Relaxed structures: amorphous Fe67Co17P11W5

A learned potential made each cell by melting and quenching, and DFT then relaxed it at 0 K.

A cell of the glass, with its volume free (17 Co, 67 Fe, 11 P and 5 W atoms), relaxed in r2SCAN:
100
Lattice="10.6234 0 0 0 10.6234 0 0 0 10.6234" pbc="T T T"
Fe 4.175 0.503 0.008
Fe 6.765 9.015 0.033
Fe 10.342 3.432 0.226
Fe 8.107 2.368 0.275
Fe 4.152 4.724 0.349
Fe 5.768 6.737 0.417
Fe 0.92 5.802 0.598
Fe 8.83 10.257 0.694
Co 6.373 0.711 0.764
Fe 6.846 4.458 0.869
Fe 9.065 5.611 1.036
Fe 2.091 3.356 1.106
Co 3.589 7.034 1.06
Fe 0.028 1.292 1.446
Fe 5.064 2.767 1.417
Fe 2.458 9.587 1.39
Fe 0.064 8.908 1.624
Fe 8.247 7.837 1.664
Co 4.773 9.505 1.794
Fe 3.133 1.279 2.063
P 8.765 3.528 2.117
P 1.658 7.319 2.142
Co 8.173 1.346 2.491
Co 6.068 7.608 2.539
Fe 7.089 9.86 2.488
Co 0.174 4.214 2.625
Fe 2.59 5.168 2.577
Fe 5.169 5.34 2.691
Co 10.082 6.843 2.845
P 1.593 2.556 3.139
Fe 5.476 1.014 3.186
Fe 6.754 3.177 3.224
Co 1.206 0.316 3.288
Fe 7.628 5.633 3.28
Fe 3.724 7.623 3.328
Fe 9.449 10.074 3.339
Co 3.889 3.249 3.524
Fe 3.387 10.167 3.842
Fe 9.98 2.021 3.926
Fe 1.454 8.733 3.954
Fe 7.824 8.328 4.237
Fe 5.511 9.379 4.336
Co 1.272 6.276 4.518
P 9.958 4.491 4.637
P 10.082 8.201 4.585
Fe 7.678 0.56 4.826
Fe 3.647 5.463 4.752
Fe 1.565 3.958 4.942
Co 5.87 4.585 5.042
W 5.79 7.016 5.052
P 5.952 2.286 5.179
Fe 2.082 1.606 5.332
Fe 8.92 6.355 5.397
Fe 0.076 10.585 5.518
Fe 3.171 7.652 5.599
Fe 4.658 0.586 5.825
W 8.086 3.417 5.751
Fe 3.826 3.384 5.992
Co 10.376 2.498 6.185
Fe 9.043 9.143 6.294
W 2.372 9.9 6.344
Fe 0.643 7.707 6.425
Fe 6.627 9.677 6.514
P 7.452 7.599 6.679
Fe 10.375 4.93 6.945
W 2.3 5.562 6.967
Fe 4.826 5.834 7.052
Fe 9.003 0.848 7.216
Fe 5.872 3.553 7.247
Fe 4.476 8.895 7.236
Co 6.671 1.371 7.253
Fe 1.85 3.114 7.349
Fe 7.564 5.421 7.351
Fe 0.986 0.906 7.703
W 3.686 1.42 7.938
Fe 9.316 7.148 7.903
Co 2.5 7.921 7.994
Fe 0.158 9.324 8.167
Fe 3.902 4.091 8.444
Fe 10.417 2.928 8.492
Fe 8.068 3.156 8.46
Fe 6.059 7.613 8.524
Fe 8.18 9.249 8.617
P 0.789 6.553 8.722
Fe 5.553 10.393 8.746
Fe 2.525 10.051 9.073
Fe 6.07 5.069 9.219
P 7.531 0.764 9.346
Fe 9.531 5.12 9.295
Fe 3.8 6.428 9.264
Fe 1.652 4.402 9.407
Co 9.752 0.946 9.513
Fe 5.796 2.513 9.59
Co 7.791 6.683 9.883
Co 1.57 1.564 10.032
Fe 4.278 8.685 10.049
P 3.511 2.662 10.118
Fe 9.827 7.832 10.231
Fe 1.71 8.003 10.306
P 0.551 10.117 10.372

A cell of the glass, with its volume free (17 Co, 67 Fe, 11 P and 5 W atoms), relaxed in r2SCAN:
100
Lattice="10.6155 0 0 0 10.6155 0 0 0 10.6155" pbc="T T T"
Fe 8.643 4.93 0.063
Fe 10.025 6.83 0.187
Co 7.053 9.598 0.249
Fe 10.593 0.849 0.53
Fe 2.97 8.784 0.564
P 7.395 3.209 0.9
Fe 7.71 7.289 0.854
Co 2.663 0.626 1.013
Fe 4.007 5.565 1.084
Fe 5.268 7.828 1.241
Fe 9.373 9.419 1.179
Fe 0.761 4.743 1.305
Fe 7.913 0.941 1.412
Fe 3.119 3.13 1.525
Fe 5.219 10.475 1.477
Co 9.743 2.994 1.62
Co 5.575 2.308 1.788
Co 6.532 5.01 1.807
Fe 0.581 7.465 2.131
Fe 1.104 9.863 2.163
Fe 2.988 7.289 2.43
Co 1.12 2.041 2.467
Fe 9.068 5.433 2.458
P 9.048 7.887 2.752
Fe 9.734 0.715 2.937
P 3.749 1.391 2.863
Co 7.547 9.702 2.898
Fe 3.402 9.659 3.104
W 7.833 2.884 3.307
Fe 2.944 4.793 3.342
Fe 5.037 6.022 3.283
Fe 7.181 6.936 3.355
Fe 6.072 0.798 3.602
Fe 5.453 8.707 3.587
Fe 0.458 4.385 3.809
Fe 5.003 3.213 3.989
P 1.484 6.335 4.115
Co 1.529 8.531 4.225
P 6.869 4.843 4.282
Fe 9.929 9.466 4.346
Fe 1.563 0.316 4.378
P 10.263 2.356 4.391
Fe 2.383 2.645 4.374
Fe 9.886 6.702 4.491
Co 3.543 7.047 4.702
Fe 8.12 0.883 4.931
Fe 4.001 0.766 5.024
Co 7.866 8.505 4.983
Fe 9.04 4.133 5.232
Co 4.917 5.09 5.592
Fe 5.745 7.395 5.578
Fe 3.518 9.11 5.833
Fe 6.124 9.909 5.768
Fe 2.529 4.923 5.872
Fe 10.33 0.729 5.965
P 5.983 1.602 5.993
Fe 8.001 6.092 6.015
Fe 1.577 7.201 6.305
P 1.118 9.466 6.26
Fe 3.873 2.844 6.36
W 0.839 3.202 6.498
Fe 6.662 3.775 6.506
W 9.742 8.041 6.705
Fe 2.098 0.825 6.825
Fe 10.512 5.536 6.758
Fe 3.86 6.735 7.048
Fe 8.614 10.247 7.049
Fe 7.354 8.151 7.32
Fe 4.279 0.336 7.552
Fe 7.886 1.82 7.735
Co 5.059 8.584 7.7
Fe 9.053 3.964 7.808
Fe 6.164 6.103 7.789
Co 5.443 2.265 8.186
Fe 4.424 4.542 8.206
Fe 2.149 5.632 8.202
Co 0.2 9.9 8.271
W 10.614 1.73 8.384
W 2.536 8.63 8.374
Fe 6.64 10.295 8.418
Fe 2.661 2.744 8.491
Fe 8.622 6.236 8.617
Fe 0.377 7.225 8.638
Fe 6.971 3.899 9.059
Fe 8.84 8.58 9.289
Fe 2.149 0.413 9.382
Fe 0.228 4.622 9.373
Co 4.199 7.057 9.537
P 6.407 7.954 9.478
Fe 8.798 0.257 9.618
Fe 4.682 9.736 9.839
P 4.186 1.401 9.968
Fe 9.005 2.584 10.032
Fe 6.532 1.45 10.132
P 2.638 4.467 10.167
Co 6.181 5.795 10.224
Fe 4.942 3.586 10.438
Fe 0.669 9.02 10.403
Fe 1.925 6.681 10.488
Co 1.265 2.657 10.574

A cell of the glass, with its volume free (17 Co, 67 Fe, 11 P and 5 W atoms), relaxed in r2SCAN:
100
Lattice="10.5793 0 0 0 10.5793 0 0 0 10.5793" pbc="T T T"
Fe 5.104 4.233 0.083
Co 6.918 0.216 0.159
Fe 7.918 2.439 0.163
Co 3.951 6.648 0.343
Fe 3.243 2.552 0.404
Fe 8.418 6.634 0.431
Co 4.166 0.224 0.609
Co 9.551 4.457 0.877
P 7.228 4.526 1.042
Co 10.144 2.162 1.177
Fe 4.828 8.634 1.183
Fe 10.252 10.077 1.236
W 2.104 8.382 1.261
Fe 5.96 2.389 1.543
W 1.441 5.875 1.453
Fe 1.929 0.501 1.583
Fe 6.132 6.498 1.649
Co 7.66 8.873 1.82
Fe 3.766 4.564 2.067
Fe 10.136 7.777 2.099
Fe 8.077 0.87 2.167
Fe 5.778 0.021 2.422
Fe 1.815 2.929 2.373
Fe 4.013 1.643 2.573
Co 8.28 3.142 2.744
Fe 8.347 5.714 2.713
Co 3.969 6.879 2.87
Fe 6.005 4.387 3.109
P 5.823 8.309 3.144
Fe 3.526 9.543 3.095
Fe 10.362 4.153 3.167
Fe 10.486 1.388 3.32
Fe 0.9 9.579 3.435
P 9.211 9.818 3.353
Fe 1.857 7.469 3.743
Fe 2.071 5.052 3.837
P 10.384 6.374 3.901
Fe 2.275 0.907 3.996
Fe 8.435 7.714 3.983
W 6.423 2.119 4.281
Fe 7.025 9.874 4.27
Fe 3.807 2.987 4.442
Fe 6.388 6.47 4.423
P 4.191 5.327 4.477
Fe 4.588 0.507 4.836
Co 8.533 1.058 4.763
Fe 1.371 2.921 4.813
Co 8.081 4.757 4.896
Fe 9.576 2.987 5.25
Fe 4.939 8.681 5.265
Fe 2.577 9.418 5.368
Fe 0.438 0.368 5.707
Fe 5.722 4.169 5.661
Fe 0.429 5.093 5.694
Co 0.439 8.179 5.702
Fe 9.007 9.489 5.804
Fe 9.102 6.762 6.061
Co 4.777 6.47 6.238
Fe 7.13 8.145 6.219
Fe 2.224 6.587 6.275
Fe 3.08 4.214 6.401
Fe 6.707 0.278 6.462
W 2.681 1.377 6.502
Fe 5.04 2.095 6.772
Fe 7.627 3.067 6.766
Fe 0.645 2.994 7.052
Fe 4.297 10.117 7.146
Fe 9.145 1.04 7.188
W 6.925 5.72 7.162
Co 9.371 4.726 7.412
P 3.602 7.945 7.352
Fe 1.886 9.401 7.595
Fe 0.231 6.929 7.776
Fe 5.735 8.076 8.031
Fe 10.092 9.258 7.958
Fe 0.768 0.927 8.174
Fe 1.507 4.915 8.204
Fe 5.676 3.815 8.28
Fe 7.784 9.642 8.328
Fe 4.103 5.736 8.433
Co 7.294 1.609 8.557
Co 3.265 3.19 8.611
Fe 8.423 7.204 8.589
P 5.624 10.371 8.926
Fe 3.191 0.744 9.033
Fe 9.784 2.874 9.036
Fe 7.901 4.454 9.31
Fe 2.153 7.138 9.261
Fe 3.817 8.843 9.534
P 10.17 5.512 9.57
Fe 5.29 1.946 9.746
Fe 6.254 6.129 9.686
Fe 9.377 0.546 9.757
Fe 1.292 9.778 9.911
Fe 6.543 8.407 10.239
P 1.101 1.579 10.278
P 2.902 4.841 10.284
Co 0.012 7.711 10.279
Co 1.045 3.775 10.369
P 8.786 8.966 10.353

A cell of the glass, with its volume free (17 Co, 67 Fe, 11 P and 5 W atoms), relaxed in r2SCAN:
100
Lattice="10.6047 0 0 0 10.6047 0 0 0 10.6047" pbc="T T T"
Co 1.15 4.08 0.041
Fe 9.021 0.948 0.078
Fe 9.195 3.259 0.065
W 6.512 5.055 0.122
Fe 2.457 6.281 0.274
Fe 3.607 0.544 0.501
Fe 6.182 1.102 0.513
Fe 7.447 9.348 0.465
P 0.865 8.231 0.704
Fe 0.95 1.612 1.128
Co 5.023 3.232 1.16
Fe 4.026 8.086 1.259
Fe 4.492 5.713 1.539
Fe 10.053 9.979 1.617
Fe 8.398 5.39 1.735
Fe 0.576 6.094 1.656
Fe 6.685 7.204 1.749
Fe 9.177 7.767 1.653
Co 2.199 9.694 1.723
Fe 7.521 2.901 1.89
P 7.74 0.437 2.024
Fe 5.201 9.896 2.066
Fe 10.229 3.916 2.247
Fe 2.431 4.284 2.182
Co 2.577 6.971 2.732
Fe 3.123 1.209 2.826
Co 5.564 1.418 2.804
Fe 9.49 1.611 2.943
Fe 6.27 4.976 2.92
Co 7.223 9.108 3.074
P 1.186 2.554 3.229
Fe 0.665 8.241 3.222
Co 0.781 0.209 3.413
P 4.594 3.331 3.374
P 9.758 6.251 3.364
Fe 5.118 7.514 3.533
Co 3.847 5.44 3.947
Co 7.715 6.863 3.902
Fe 3.12 9.45 3.854
Fe 7.433 0.712 4.247
Fe 8.403 4.44 4.2
Fe 9.251 9.458 4.22
W 0.978 5.103 4.384
Co 6.49 3.03 4.554
Co 2.767 3.236 4.63
Fe 5.512 9.726 4.732
Co 10.383 2.918 4.832
Fe 4.613 1.293 5.074
Fe 2.015 1.101 5.172
Fe 2.148 7.424 5.22
Fe 5.926 5.672 5.263
Fe 10.06 7.294 5.427
Fe 0.856 9.474 5.428
P 8.339 2.441 5.624
Fe 10.017 0.795 5.787
Fe 4.551 7.624 5.833
Fe 7.073 8.284 5.826
Fe 4.642 3.647 6.089
Fe 2.893 5.291 6.061
P 8 6.158 6.123
Fe 9.588 4.542 6.444
W 3.174 9.701 6.378
Fe 7.701 0.206 6.512
W 1.253 3.199 6.792
Fe 7.1 4.099 6.811
Fe 9.386 9.12 6.827
Fe 0.821 6.043 6.983
Co 6.222 1.994 7.131
Fe 3.524 1.819 7.178
P 4.689 5.586 7.334
Fe 5.464 10.313 7.25
Fe 1.228 0.608 7.497
Fe 2.836 7.115 7.783
Fe 0.932 8.597 7.755
Fe 8.904 2.411 7.937
Fe 9.248 6.923 7.907
Fe 6.612 6.442 8.054
Co 4.914 8.205 8.081
Co 9.618 0.194 8.345
Fe 7.34 8.781 8.419
Fe 2.527 4.628 8.457
Fe 10.576 4.453 8.606
Fe 4.917 3.68 8.742
Co 3.27 10.442 8.672
Fe 8.2 4.825 8.791
Fe 7.315 0.481 8.953
P 5.022 1.382 9.057
Fe 0.303 2.143 9.269
Fe 2.651 2.157 9.503
Fe 4.35 6.07 9.485
Fe 0.58 6.811 9.49
Fe 6.997 2.818 9.623
Fe 2.934 8.447 9.81
Fe 9.577 8.908 9.778
Fe 5.294 9.792 9.854
W 1.084 10.405 9.992
Co 8.162 6.998 10.183
Fe 5.837 7.584 10.251
P 3.44 4.184 10.59
P 9.746 5.414 10.568
